Relaxed surfaces of Mo4Ti3C7 (R3)

Miller indices refer to the conventional cell with roughly a = 8.1 Å, c = 7.5 Å. A slab's termination, or an adsorbate's site, needn't be the most stable one. Unless it was free, the lattice is the bulk crystal's, which may come from another functional.

A (12-32) slab (35 C, 20 Mo and 15 Ti atoms), relaxed in r2SCAN with the first 14 atoms held:
70
Lattice="6.8558 0 0 1.3726 9.5992 0 0 0 23.4369" pbc="T T F"
C 2.041 0.674 11.714
Mo 4.148 1.357 11.686
C 6.203 2.041 11.748
Ti 1.376 2.733 11.71
C 3.412 3.411 11.724
Mo 5.46 4.076 11.746
C 0.698 4.802 11.701
C 4.787 6.186 11.728
Mo 6.825 6.873 11.697
C 2.053 7.563 11.734
Ti 4.121 8.243 11.724
C 6.175 8.923 11.703
Ti 8.217 9.594 11.733
Mo 2.755 5.527 11.751
C 2.052 0.696 7.295
C 6.155 2.059 7.3
C 3.432 3.431 7.346
C 2.053 7.558 7.277
Ti 1.385 2.745 7.449
C 7.535 4.805 7.369
C 4.819 6.158 7.362
C 6.146 8.914 7.371
Mo 6.824 0.03 7.534
Ti 4.095 1.36 7.482
Ti 2.753 5.498 7.455
Mo 4.092 8.25 7.542
Mo 5.492 4.077 7.571
Mo 6.853 6.847 7.559
Mo 1.984 0.652 9.508
C 4.121 1.375 9.527
C 1.367 2.758 9.54
Mo 3.331 3.447 9.542
C 2.744 5.492 9.518
C 6.83 6.837 9.538
Mo 2.09 7.505 9.537
Mo 6.277 2.041 9.557
C 5.484 4.109 9.552
Ti 0.731 4.805 9.585
Ti 4.758 6.171 9.608
C 4.142 8.221 9.566
Ti 6.171 8.921 9.576
C 8.189 9.559 9.554
C 6.852 0.011 13.907
Mo 1.939 0.679 13.893
C 4.108 1.364 13.907
Ti 6.196 2.063 13.862
C 1.372 2.759 13.887
Ti 3.387 3.453 13.857
C 5.466 4.094 13.882
Mo 0.704 4.816 13.852
C 2.768 5.478 13.931
Ti 4.802 6.15 13.862
C 6.818 6.83 13.907
Mo 2.013 7.496 13.914
C 4.13 8.232 13.899
Mo 6.306 8.896 13.892
Mo 4.127 1.342 15.871
Mo 1.4 2.727 15.908
Mo 5.459 4.091 15.872
Mo 4.09 8.231 15.89
Ti 6.855 0.006 15.999
Ti 2.74 5.481 15.98
Ti 6.842 6.844 15.974
C 6.156 2.052 16.078
C 3.416 3.416 16.087
C 7.524 4.772 16.134
C 4.782 6.179 16.065
C 2.063 7.534 16.113
C 6.172 8.905 16.114
C 2.068 0.665 16.162
